Relaxed crystal structures

CsNaFe2O4 (C2221), relaxed in r2SCAN:
{"group": "C222_1", "cell": {"a": 7.818, "b": 8.829, "c": 7.671}, "sites": [["Na", "4a", 0.8175, 0, 0], ["Cs", "4b", 0, 0.2953, 0.25], ["Fe", "4a", 0.2022, 0, 0], ["Fe", "4b", 0, 0.7131, 0.25], ["O", "8c", 0.3189, 0.9157, 0.8092], ["O", "8c", 0.0567, 0.1519, 0.925]]}

Rb2NaFe3O6 (I212121), relaxed in r2SCAN:
{"group": "I2_12_12_1", "cell": {"a": 5.688, "b": 16.72, "c": 8.014}, "sites": [["Na", "4c", 0, 0.25, 0.9627], ["Rb", "8d", 0.0008, 0.0919, 0.6426], ["Fe", "4c", 0, 0.25, 0.3664], ["Fe", "8d", 0.0007, 0.0834, 0.1188], ["O", "4a", 0.8917, 0, 0.25], ["O", "8d", 0.1237, 0.1737, 0.222], ["O", "4b", 0.25, 0.0415, 0], ["O", "4b", 0.25, 0.3708, 0], ["O", "4b", 0.25, 0.7174, 0]]}

Cs2NaFe3O6 (C2), relaxed in r2SCAN:
{"group": "C2", "cell": {"a": 25.331, "b": 5.826, "c": 5.753, "beta": 103.61}, "sites": [["Na", "4c", 0.7604, 0.552, 0.9109], ["Cs", "4c", 0.8682, 0.5059, 0.5974], ["Cs", "4c", 0.958, 0.9953, 0.7176], ["Fe", "4c", 0.7887, 0.0029, 0.5966], ["Fe", "4c", 0.8681, 0.9889, 0.1549], ["Fe", "4c", 0.9545, 0.4835, 0.2048], ["O", "4c", 0.7589, 0.2951, 0.5917], ["O", "4c", 0.8065, 0.899, 0.9127], ["O", "4c", 0.8431, 1.0225, 0.4335], ["O", "4c", 0.9013, 0.2604, 0.1038], ["O", "4c", 0.9213, 0.7667, 0.2074], ["O", "2a", 0, 0.4963, 0], ["O", "2b", 0, 0.4172, 0.5]]}

NaFeO2 (R-3m), relaxed in r2SCAN:
{"group": "R-3m", "cell": {"a": 3.024, "c": 15.955}, "sites": [["Na", "3b", 0, 0, 0.5], ["Fe", "3a", 0, 0, 0], ["O", "6c", 0, 0, 0.2662]]}

Cs2NaFe3O6 (C2), relaxed in r2SCAN:
{"group": "C2", "cell": {"a": 10.261, "b": 5.689, "c": 14.007, "beta": 87.13}, "sites": [["Na", "4c", 0.1357, 0.444, 1.0084], ["Cs", "4c", 0.1941, 0.4333, 0.2656], ["Cs", "4c", 0.0217, -0.0743, 0.3766], ["Fe", "4c", 0.0375, -0.0618, 0.1131], ["Fe", "4c", 0.3706, -0.0739, 0.1976], ["Fe", "4c", 0.335, -0.0721, 0.455], ["O", "2a", 0, 0.0878, 0], ["O", "4c", 0.2178, 0.923, 0.1292], ["O", "4c", 0.9534, 0.1367, 0.2006], ["O", "4c", 0.9804, 0.6252, 0.1226], ["O", "4c", 0.3392, 0.0087, 0.3247], ["O", "2b", 0, 0.438, 0.5], ["O", "4c", 0.2303, 0.1275, 0.5292]]}

Cs2NaFe3O6 (P21), relaxed in r2SCAN:
{"group": "P2_1", "cell": {"a": 5.862, "b": 5.802, "c": 23.779, "beta": 89.98}, "sites": [["Na", "2a", 0.4103, 0.5012, 0.0395], ["Na", "2a", 0.8953, 0.52, 0.1125], ["Cs", "2a", 1.0436, 0.9955, 0.1903], ["Cs", "2a", 0.5447, 0.9905, 0.2796], ["Cs", "2a", 0.4495, 0.4892, 0.3643], ["Cs", "2a", -0.047, 0.4638, 0.4555], ["Fe", "2a", 0.0591, 0.0265, 0.0301], ["Fe", "2a", 0.5613, 0.0057, 0.1021], ["Fe", "2a", 0.462, 0.5098, 0.1853], ["Fe", "2a", 0.9634, 0.4903, 0.2713], ["Fe", "2a", 0.0305, 0.9882, 0.3645], ["Fe", "2a", 0.5287, 0.9606, 0.4549], ["O", "2a", 0.0365, 0.3526, 0.0324], ["O", "2a", 0.3632, 0.9437, 0.0427], ["O", "2a", 0.8545, 0.9141, 0.083], ["O", "2a", 0.5464, 0.3152, 0.1257], ["O", "2a", 0.4977, 0.8102, 0.1613], ["O", "2a", 0.6643, 0.4799, 0.2455], ["O", "2a", 0.16, 0.4779, 0.209], ["O", "2a", 0.0233, 0.7521, 0.3128], ["O", "2a", 0.9947, 0.2539, 0.3227], ["O", "2a", 0.3096, 0.0086, 0.4003], ["O", "2a", 0.8109, 0.9557, 0.4201], ["O", "2a", 0.528, 0.1785, 0.5115]]}

Cs2NaFe3O6 (C2), relaxed in r2SCAN:
{"group": "C2", "cell": {"a": 72.149, "b": 5.741, "c": 5.839, "beta": 94.33}, "sites": [["Na", "4c", 0.7629, 0.5, 0.9179], ["Na", "4c", 0.7871, 0.4823, 0.4513], ["Na", "4c", 0.8089, -0.0162, 0.642], ["Cs", "4c", 0.8365, 0.9982, 0.1343], ["Cs", "4c", 0.8661, 0.4915, 0.0975], ["Cs", "4c", 0.8951, 0.4538, 0.641], ["Cs", "4c", 0.9249, 0.9457, 0.6695], ["Cs", "4c", 0.9546, 0.9653, 0.1919], ["Cs", "4c", 0.9852, 0.4546, 0.2411], ["Fe", "4c", 0.7613, 0.0009, 0.5778], ["Fe", "4c", 0.7833, -0.0086, 0.0995], ["Fe", "4c", 0.8083, 0.4962, 0.9986], ["Fe", "4c", 0.8349, 0.4929, 0.5494], ["Fe", "4c", 0.8636, 0.988, 0.638], ["Fe", "4c", 0.8941, 0.9729, 0.1707], ["Fe", "4c", 0.925, 0.4717, 0.1694], ["Fe", "4c", 0.9548, 0.4418, 0.6961], ["Fe", "4c", 0.9849, 0.9394, 0.7396], ["O", "4c", 0.7588, 0.3267, 0.5515], ["O", "4c", 0.7631, 0.9289, 0.8913], ["O", "4c", 0.7815, 0.9093, 0.4095], ["O", "4c", 0.7892, 0.3081, 0.0889], ["O", "4c", 0.8009, 0.8034, -0.025], ["O", "4c", 0.8143, 0.3853, 0.7049], ["O", "4c", 0.8279, 0.4946, 0.2306], ["O", "4c", 0.8428, 0.791, 0.6383], ["O", "4c", 0.8549, 0.2896, 0.5882], ["O", "4c", 0.8804, 0.9132, 0.4217], ["O", "4c", 0.8773, -0.0084, 0.9175], ["O", "4c", 0.9081, 0.2391, 0.2219], ["O", "4c", 0.9113, 0.7419, 0.1293], ["O", "4c", 0.9429, 0.5111, 0.4117], ["O", "4c", 0.9369, 0.4145, 0.9057], ["O", "4c", 0.9728, 0.66, 0.7859], ["O", "4c", 0.9665, 0.1578, 0.672], ["O", "2a", 0, 0.0178, 0], ["O", "2b", 0, 0.9092, 0.5]]}
